Relaxed structures: Na2CuSbO4

In Na2CuSbO4, every Cu atom was replaced by Li or Ag. Each began in the structure of Na2CuSbO4, and the atoms and the lattice relaxed within its symmetry.

Na2LiSbO4 (P-6m2), relaxed in PBE (Quantum ESPRESSO):
{"group": "P-6m2", "cell": {"a": 3.65, "c": 9.396}, "sites": [["Li", "1b", 0, 0, 0.5], ["Na", "2h", "1/3", "2/3", 0.3172], ["O", "1c", "1/3", "2/3", 0], ["O", "1f", "2/3", "1/3", 0.5], ["O", "2g", 0, 0, 0.2001], ["Sb", "1a", 0, 0, 0]]}
